Relaxed structures: CaSi on InAlP2(110)

The contact is strained to fit the semiconductor's face, in one or more orientations, and the learned potential PET-MAD chose the terminations. DFT then relaxed each cell, with the semiconductor's middle held.

A periodic cell with two interfaces (Al12Ca16In13P26Si12), relaxed in r2SCAN:
79
Lattice="4.0118 5.692 0 -4.0118 5.692 0 -0.0159 -4.9536 40.2365" pbc="T T T"
In -2.006 2.846 0
In 2.006 2.846 0
P 0 4.398 0
P 0 10.09 0
Al 0 0 2.006
Al 0 5.692 2.006
P -2.006 6.986 2.006
P 2.006 6.986 2.006
In -2.006 2.846 4.012
In 2.006 2.846 4.012
P 0 4.398 4.012
P 0 10.09 4.012
Al 0 0 6.018
Al 0 5.692 6.018
P -2.006 6.986 6.018
P 2.006 6.986 6.018
In -2.009 2.84 8.038
In 2.002 2.84 8.038
P -0.004 4.387 8.007
P -0.004 10.079 8.007
Al -0.006 -0.02 10.014
Al -0.007 5.672 10.014
P -2.013 6.974 10.035
P 1.999 6.974 10.036
P -0.009 -1.281 12.024
P -0.008 4.411 12.024
In -2.014 2.712 12.169
In 1.997 2.712 12.169
Ca -2.015 5.677 13.654
Ca 1.997 5.678 13.654
Ca -0.009 3.018 14.746
Ca -0.009 8.71 14.746
Si -0.01 0.168 16.069
Si -0.01 5.86 16.069
Si -2.015 4.52 16.546
Si 1.996 4.519 16.543
Ca 1.996 1.69 17.849
Ca -2.016 1.69 17.851
Ca -0.011 -0.963 18.936
Ca -0.009 4.729 18.936
Si -0.009 1.879 20.234
Si -0.012 7.571 20.234
Si -2.016 0.559 20.761
Si 1.996 0.563 20.767
Ca -2.017 3.409 22.041
Ca 1.995 3.409 22.039
Ca -0.008 0.783 23.137
Ca -0.013 6.475 23.137
Si -0.018 -2.103 24.392
Si -0.003 3.589 24.392
Si -2.016 2.332 24.998
Si 1.996 2.342 25.059
Ca -2.017 5.168 26.099
Ca 1.995 5.198 26.054
Ca -3.887 2.419 27.473
Ca -0.146 2.419 27.474
P 0.084 -0.421 28.159
P -0.106 5.271 28.158
In 1.995 4.26 29.038
P -2.018 2.095 29.959
P 1.994 2.026 30.207
Al -0.081 0.718 30.252
Al 0.056 6.409 30.252
In -2.02 3.498 32.091
P 0.018 -0.57 32.233
P -0.047 5.122 32.233
In 1.992 3.609 32.265
Al -0.016 0.738 34.219
P -2.022 2.032 34.219
P 1.99 2.032 34.219
Al -0.016 6.43 34.219
P -0.016 -0.556 36.225
In -2.022 3.584 36.225
In 1.99 3.584 36.225
P -0.016 5.136 36.225
Al -0.016 0.738 38.231
P -2.022 2.032 38.231
P 1.99 2.032 38.231
Al -0.016 6.43 38.231

A periodic cell with two interfaces (Al18Ca24In19P41Si18), relaxed in r2SCAN:
120
Lattice="4.0118 5.692 0 -8.0236 5.692 0 -3.0454 2.3202 41.1135" pbc="T T T"
In -2.006 2.846 0
In 2.006 2.846 0
P -4.012 4.398 0
P 0 4.398 0
In -2.006 8.538 0
P -4.012 10.09 0
Al -4.012 5.692 2.006
Al 0 5.692 2.006
P -6.018 6.986 2.006
P -2.006 6.986 2.006
P 2.006 6.986 2.006
Al -4.012 11.384 2.006
In -2.006 2.846 4.012
P -4.012 4.398 4.012
P 0 4.398 4.012
In -6.018 8.538 4.012
In -2.006 8.538 4.012
P -4.012 10.09 4.012
Al -4.012 5.692 6.018
Al 0 5.692 6.018
P -6.018 6.986 6.018
P -2.006 6.986 6.018
P 2.006 6.986 6.018
Al -4.012 11.384 6.018
In -2.027 8.606 7.949
In -1.976 2.824 8.045
P -3.984 4.37 7.968
P 0.004 4.405 8.057
In -6.039 8.489 8.091
P -4.056 10.095 8.055
Al -4.03 5.704 9.916
P -2.012 7.016 9.903
Al -0.02 5.643 10.128
P -6.017 6.97 10.129
P 1.998 6.969 10.053
Al -4.003 11.384 10.092
P -3.84 4.416 11.944
In -2.434 8.498 11.872
In -1.809 2.614 12.212
P -0.117 4.607 12.249
P -4.093 10.379 12.352
Ca -6.161 8.437 12.495
P -3.427 6.238 13.12
Ca -0.372 6.996 13.754
Ca -5.777 5.105 13.925
Ca -2.118 4.3 14.742
Ca -5.013 11.872 14.75
Ca -3.615 8.067 15.074
Si -6.374 7.211 16.057
Si -0.925 9.006 16.181
Si 0.418 5.272 16.262
Si -2.874 10.528 16.729
Si -0.193 2.951 16.768
Si -1.492 6.692 16.809
Ca -4.195 5.743 17.956
Ca 1.19 7.674 17.979
Ca -5.529 9.572 17.985
Ca -0.666 4.884 19.145
Ca -7.359 6.795 19.09
Ca -2.014 8.683 19.12
Si -4.673 7.735 20.347
Si -3.336 3.937 20.367
Si -5.995 11.527 20.376
Si -5.256 5.394 20.91
Si 0.112 7.292 20.931
Si -6.563 9.197 20.946
Ca -1.211 2.538 22.17
Ca -2.571 6.355 22.164
Ca -3.883 10.139 22.202
Ca -4.4 3.563 23.307
Ca 0.967 5.453 23.322
Ca -5.746 7.374 23.305
Si -1.703 4.504 24.492
Si -3.091 8.325 24.527
Si -8.38 6.403 24.572
Si -2.243 2.144 25.095
Si -3.659 6.017 25.051
Si -4.969 9.79 25.269
Ca -0.924 6.83 26.23
Ca -6.267 5.085 26.327
Ca -7.619 8.759 26.388
Ca -2.884 4.152 27.279
Ca -4.231 8.077 27.814
Ca -5.53 11.712 27.818
P -1.279 8.799 28.042
P -6.925 6.931 28.67
P 0.375 7.603 28.936
In -0.578 5.061 29.051
P -2.931 6.258 29.349
In -5.243 5.202 29.56
P -5.009 9.373 30.678
Al -6.952 8.009 30.927
Al -3.125 7.902 31.123
P -8.962 9.284 31.105
Al -3.131 2.549 31.199
P -1.218 9.307 31.451
In -5.012 10.754 32.91
P -7.107 6.78 33.02
P -7.004 12.407 33.045
In -0.999 5.178 33.096
P -3.054 6.683 33.15
In -5.128 5.296 33.284
Al -3.045 2.32 35.096
Al -7.057 8.012 35.096
Al -3.045 8.012 35.096
P -9.063 9.306 35.096
P -5.051 9.306 35.096
P -1.04 9.306 35.096
In -5.051 5.166 37.102
In -1.04 5.166 37.102
P -7.057 6.718 37.102
P -3.045 6.718 37.102
In -5.051 10.858 37.102
P -7.057 12.41 37.102
Al -3.045 2.32 39.108
Al -7.057 8.012 39.108
Al -3.045 8.012 39.108
P -9.063 9.306 39.108
P -5.051 9.306 39.108
P -1.04 9.306 39.108

A periodic cell with two interfaces (Al18Ca19In21P41Si14), relaxed in r2SCAN:
113
Lattice="4.0118 5.692 0 -8.0236 5.692 0 0.4804 2.7308 38.6917" pbc="T T T"
In -2.006 2.846 0
In 2.006 2.846 0
P -4.012 4.398 0
P 0 4.398 0
In -2.006 8.538 0
P -4.012 10.09 0
Al -4.012 5.692 2.006
Al 0 5.692 2.006
P -6.018 6.986 2.006
P -2.006 6.986 2.006
P 2.006 6.986 2.006
Al -4.012 11.384 2.006
In -2.006 2.846 4.012
P -4.012 4.398 4.012
P 0 4.398 4.012
In -6.018 8.538 4.012
In -2.006 8.538 4.012
P -4.012 10.09 4.012
Al -4.012 5.692 6.018
Al 0 5.692 6.018
P -6.018 6.986 6.018
P -2.006 6.986 6.018
P 2.006 6.986 6.018
Al -4.012 11.384 6.018
P -3.984 4.346 7.949
P -0.032 4.323 7.974
P -4.032 10.049 7.957
In -2.033 2.751 8.118
In -6.028 8.491 8.098
In -1.99 8.524 8.07
Al -3.974 5.689 9.854
Al -4.045 11.41 9.871
Al -0.076 5.532 9.985
P -6.019 6.955 10.104
P -1.971 7.055 10.149
P 1.879 6.937 10.203
P -0.041 3.89 11.816
P -3.986 10.211 11.847
P -3.74 4.841 12.056
Ca -4.263 7.559 12.242
In -1.721 9.087 12.354
In -2.34 2.746 12.495
Ca -7.442 7.002 12.824
Ca -1.008 6.221 13.065
In 1.928 4.659 13.324
Si -5.427 8.236 15.052
Si 0.553 8.456 15.191
Ca -2.516 9.119 15.348
Ca -0.395 3.501 15.412
Ca -3.741 5.772 15.793
Ca 2.294 5.936 16.029
Si -6.837 6.562 16.048
Si -0.735 6.546 16.072
Si -2.014 7.57 17.92
Si 0.031 1.887 17.997
Ca -5.076 8.307 18.081
Ca 0.963 8.353 18.146
Ca -0.226 5.033 18.744
Ca -2.241 10.712 18.735
Si -3.299 5.75 18.938
Si 2.749 5.778 18.997
Si -4.572 6.741 20.813
Si 1.498 6.77 20.832
Ca 0.473 1.8 21.017
Ca -1.6 7.521 20.957
Ca -2.761 4.19 21.582
Ca -4.799 9.879 21.619
Si 0.232 4.898 21.697
Si -1.804 10.562 21.831
Si -1.065 5.959 23.397
Si -2.912 11.562 23.749
Ca -4.028 6.636 23.863
Ca 1.838 6.918 23.941
P -4.574 10.113 24.44
Ca 0.679 3.52 24.514
P -2.174 4.225 24.47
Ca -1.268 8.773 25.001
In -1.591 11.592 26.523
P 0.489 6.956 26.596
P -3.405 7.282 26.602
In -1.635 5.476 26.745
P -3.591 13.097 26.729
In 2.71 5.582 26.79
P -1.47 9.765 28.47
Al 0.475 8.306 28.598
Al -3.461 8.438 28.643
P -1.573 3.959 28.739
P -5.492 9.694 28.714
Al 0.473 2.76 28.78
In -1.476 11.228 30.599
In -1.554 5.578 30.683
In 2.495 5.602 30.687
P 0.459 7.119 30.668
P -3.52 7.155 30.657
P -3.489 12.79 30.714
Al 0.48 2.731 32.674
P -1.526 4.025 32.674
Al -3.531 8.423 32.674
Al 0.48 8.423 32.674
P -5.537 9.717 32.674
P -1.526 9.717 32.674
In -1.526 5.577 34.68
In 2.486 5.577 34.68
P -3.531 7.129 34.68
P 0.48 7.129 34.68
In -1.526 11.269 34.68
P -3.531 12.821 34.68
Al 0.48 2.731 36.686
P -1.526 4.025 36.686
Al -3.531 8.423 36.686
Al 0.48 8.423 36.686
P -5.537 9.717 36.686
P -1.526 9.717 36.686

A periodic cell with two interfaces (Al24Ca30In25P52Si24), relaxed in r2SCAN:
155
Lattice="4.0118 5.692 0 -12.0354 5.692 0 -1.3277 3.5611 40.0347" pbc="T T T"
In -6.018 2.846 0
In -2.006 2.846 0
In 2.006 2.846 0
P -8.024 4.398 0
P -4.012 4.398 0
P 0 4.398 0
In -6.018 8.538 0
P -8.024 10.09 0
P -2.006 1.294 2.006
Al -8.024 5.692 2.006
Al -4.012 5.692 2.006
Al 0 5.692 2.006
P -10.029 6.986 2.006
P -6.018 6.986 2.006
P -2.006 6.986 2.006
Al -8.024 11.384 2.006
In -2.006 2.846 4.012
P -8.024 4.398 4.012
P -4.012 4.398 4.012
P 0 4.398 4.012
In -10.029 8.538 4.012
In -6.018 8.538 4.012
In -2.006 8.538 4.012
P -8.024 10.09 4.012
Al -8.024 5.692 6.018
Al -4.012 5.692 6.018
Al 0 5.692 6.018
P -10.029 6.986 6.018
P -6.018 6.986 6.018
P -2.006 6.986 6.018
P 2.006 6.986 6.018
Al -8.024 11.384 6.018
P 0 4.25 7.896
P -4.012 4.362 7.922
In -9.98 8.479 8.028
In -2.027 8.554 8.024
P -8.015 10.073 7.99
In -2.055 2.771 8.105
P -8.019 4.463 8.129
In -5.987 8.52 8.14
Al -4.088 5.681 9.83
Al 0.097 5.448 9.882
P -1.933 6.869 9.94
Al -8.12 11.375 9.963
P -10.073 6.973 10.132
Al -7.888 5.777 10.172
P 1.895 7.009 10.206
P -5.92 7.142 10.305
In -10.64 9.068 11.553
P -3.534 4.494 11.692
In -0.429 7.824 11.762
P -8.301 10.074 11.846
P -7.795 4.607 12.287
Ca -3.707 7.463 12.542
Ca -10.395 5.879 12.996
Ca -7.422 7.767 12.977
Ca -1.25 4.114 13.119
Ca 1.865 6.014 13.185
Ca -5.257 4.378 13.72
Si -10.531 8.785 14.294
Si -1.043 7.047 14.376
Si -7.906 5.14 14.543
Si -0.361 1.823 15.114
Si -2.97 5.669 15.187
Si -5.696 9.388 15.176
Ca -8.442 10.282 16.176
Ca -3.067 2.759 16.276
Ca -5.769 6.573 16.348
Ca -0.208 4.774 16.352
Ca -9.65 6.707 16.381
Ca -2.949 8.539 16.4
Si -12.37 7.565 17.536
Si -2.964 5.717 17.613
Si -5.702 9.47 17.601
Si 1.814 6.202 18.215
Si -4.874 4.346 18.263
Si -7.585 8.093 18.287
Ca -0.935 7.14 19.421
Ca -10.316 8.995 19.393
Ca -7.634 5.218 19.483
Ca -2.089 3.454 19.591
Ca -7.456 11.037 19.631
Ca -4.784 7.279 19.653
Si 1.827 6.251 20.63
Si -4.869 4.362 20.704
Si -7.527 8.136 20.732
Si -0.066 4.911 21.35
Si -2.726 8.697 21.467
Si -9.349 6.773 21.579
Ca -2.802 5.796 22.552
Ca -9.489 9.66 22.558
Ca -12.088 7.554 22.741
Ca 0.115 7.873 22.736
Ca -5.584 9.73 22.819
Ca -6.502 5.944 22.906
Si -0.042 4.992 23.75
Si -2.556 8.716 23.875
Si -8.999 7.079 24.008
P -7.876 10.706 24.213
Si -1.861 3.597 24.437
Si -4.585 7.644 24.473
Si -6.272 11.478 25.498
Ca -9.761 12.14 25.603
Ca -1.879 6.51 25.738
Ca -7.14 8.493 25.979
P -4.883 6.185 26.18
Ca -11.406 9.035 26.257
Ca -3.315 10.273 26.719
Ca -3.433 3.805 27.12
P -9.194 8.221 27.909
In 0.382 6.173 27.998
P 2.669 7.761 28.127
P -1.642 8.027 28.059
In -6.98 12.132 28.057
In -4.197 7.15 28.525
P -3.322 10.701 29.763
P -3.4 4.896 29.865
Al -1.349 3.491 30.032
Al -9.298 9.275 29.955
Al -1.443 9.313 30.05
P -7.197 10.487 29.961
Al -5.135 9.239 30.134
P -11.394 10.493 30.095
In -7.362 6.377 31.91
In -3.321 6.373 31.996
In 0.654 6.416 32.024
P -9.321 7.994 31.997
P -1.344 7.965 32.02
In -7.293 12.097 31.971
P -9.356 13.617 32.043
P -5.331 7.914 32.087
Al -1.328 3.561 34.017
P -3.334 4.855 34.017
Al -9.351 9.253 34.017
Al -5.34 9.253 34.017
Al -1.328 9.253 34.017
P -11.357 10.547 34.017
P -7.345 10.547 34.017
P -3.334 10.547 34.017
In -7.345 6.407 36.023
In -3.334 6.407 36.023
In 0.678 6.407 36.023
P -9.351 7.959 36.023
P -5.34 7.959 36.023
P -1.328 7.959 36.023
In -7.345 12.099 36.023
P -9.351 13.651 36.023
Al -1.328 3.561 38.029
P -3.334 4.855 38.029
Al -9.351 9.253 38.029
Al -5.34 9.253 38.029
Al -1.328 9.253 38.029
P -11.357 10.547 38.029
P -7.345 10.547 38.029
P -3.334 10.547 38.029
